Relaxed point defects in ScMg (Pm-3m)

Each is one defect in a periodic cell, named by the atoms that it adds and removes. Nearby atoms may have rearranged, and its site needn't be the most stable one. Unless it was free, the lattice is the bulk crystal's, which may come from another functional.

One Sc vacancy (Mg24Sc23, net moment 0.9 μB), relaxed in r2SCAN:
47
Lattice="-3.5829 7.1657 7.2578 3.5829 7.1657 -7.2578 -7.1657 -10.7486 -7.2578" pbc="T T T"
Sc -3.614 -0.004 -10.884
Sc -3.573 -3.583 -10.767
Mg -5.372 -5.356 -9.063
Mg -5.37 -1.813 -9.065
Mg -1.751 1.781 -9.105
Mg -5.474 1.881 -8.981
Sc -3.608 0.027 -7.261
Sc -3.452 3.59 -7.276
Sc 0.045 3.61 -7.275
Sc -7.158 -7.025 -7.242
Sc -3.6 -3.588 -7.245
Mg -1.797 -1.795 -5.481
Mg -1.76 1.81 -5.469
Mg -5.469 1.867 -5.529
Mg -5.479 5.26 -5.532
Mg 1.894 5.46 -5.536
Mg -5.363 -5.32 -5.387
Mg -5.368 -1.81 -5.403
Mg -1.787 5.347 -5.409
Sc -3.632 7.104 -3.682
Sc 0.042 7.162 -3.667
Sc -7.207 -3.58 -3.591
Sc -3.533 -3.521 -3.576
Sc -7.201 0.002 -3.626
Sc -3.571 0.044 -3.635
Sc -3.595 3.539 -3.623
Sc 0.035 3.581 -3.631
Mg -1.798 5.393 -1.855
Mg -1.803 8.903 -1.871
Mg -5.379 -1.765 -1.849
Mg -5.405 1.773 -1.789
Mg -5.369 5.377 -1.777
Mg -9.059 -1.877 -1.722
Mg -1.687 -1.677 -1.726
Mg -1.697 1.716 -1.729
Sc -7.211 -0.028 0.017
Sc -3.714 -0.007 0.018
Sc -3.558 3.556 0.003
Sc -3.565 7.171 -0.013
Sc 0 7.166 0
Sc -0.008 10.608 -0.016
Mg -1.691 1.702 1.723
Mg -5.415 1.802 1.847
Mg -1.796 5.396 1.807
Mg -1.794 8.939 1.805
Sc -3.593 7.166 3.509
Sc -3.552 3.587 3.626

One Mg vacancy (Mg23Sc24, net moment 1.9 μB), relaxed in r2SCAN:
47
Lattice="-3.5829 7.1657 7.2578 3.5829 7.1657 -7.2578 -7.1657 -10.7486 -7.2578" pbc="T T T"
Sc -3.487 -3.522 -10.989
Sc -3.481 -0.055 -10.999
Mg -5.395 1.7 -9.175
Mg -5.368 -1.772 -9.137
Mg -1.801 1.764 -9.084
Mg -5.264 -5.461 -8.982
Sc -3.572 -3.443 -7.257
Sc -7.15 -0.008 -7.283
Sc -3.58 -0.018 -7.269
Sc -3.603 3.396 -7.298
Sc -0.01 3.591 -7.291
Sc -5.028 5.706 -5.792
Mg -5.307 -5.41 -5.517
Mg -5.389 -1.791 -5.481
Mg -5.371 1.772 -5.485
Mg -1.838 5.429 -5.528
Mg 1.829 5.404 -5.509
Mg -1.793 -1.739 -5.392
Mg -1.793 1.767 -5.411
Sc -7.173 0.002 -3.779
Sc 0.029 3.628 -3.664
Sc -3.651 3.651 -3.721
Sc -7.148 -3.559 -3.643
Sc -3.632 -3.543 -3.596
Sc -3.65 -0.016 -3.608
Sc 0.012 7.112 -3.622
Sc -3.572 7.165 -3.478
Mg -1.828 1.833 -1.896
Mg -1.727 -1.787 -1.843
Mg -8.876 -1.684 -1.776
Mg -5.46 1.741 -1.771
Mg -1.828 5.342 -1.81
Mg -5.369 5.387 -1.826
Mg -1.79 8.961 -1.791
Mg -5.53 -1.67 -1.679
Sc -10.649 -3.487 -0.001
Sc -3.454 0.022 -0.042
Sc -3.647 3.555 0.011
Sc -0.173 3.577 -0.001
Sc -3.604 7.155 0.009
Sc -0.015 7.153 -0.024
Mg -5.533 1.634 1.697
Mg -1.79 1.772 1.82
Mg -1.804 8.953 1.764
Mg -1.843 5.372 1.855
Sc -3.674 3.482 3.546
Sc -3.551 7.222 3.656
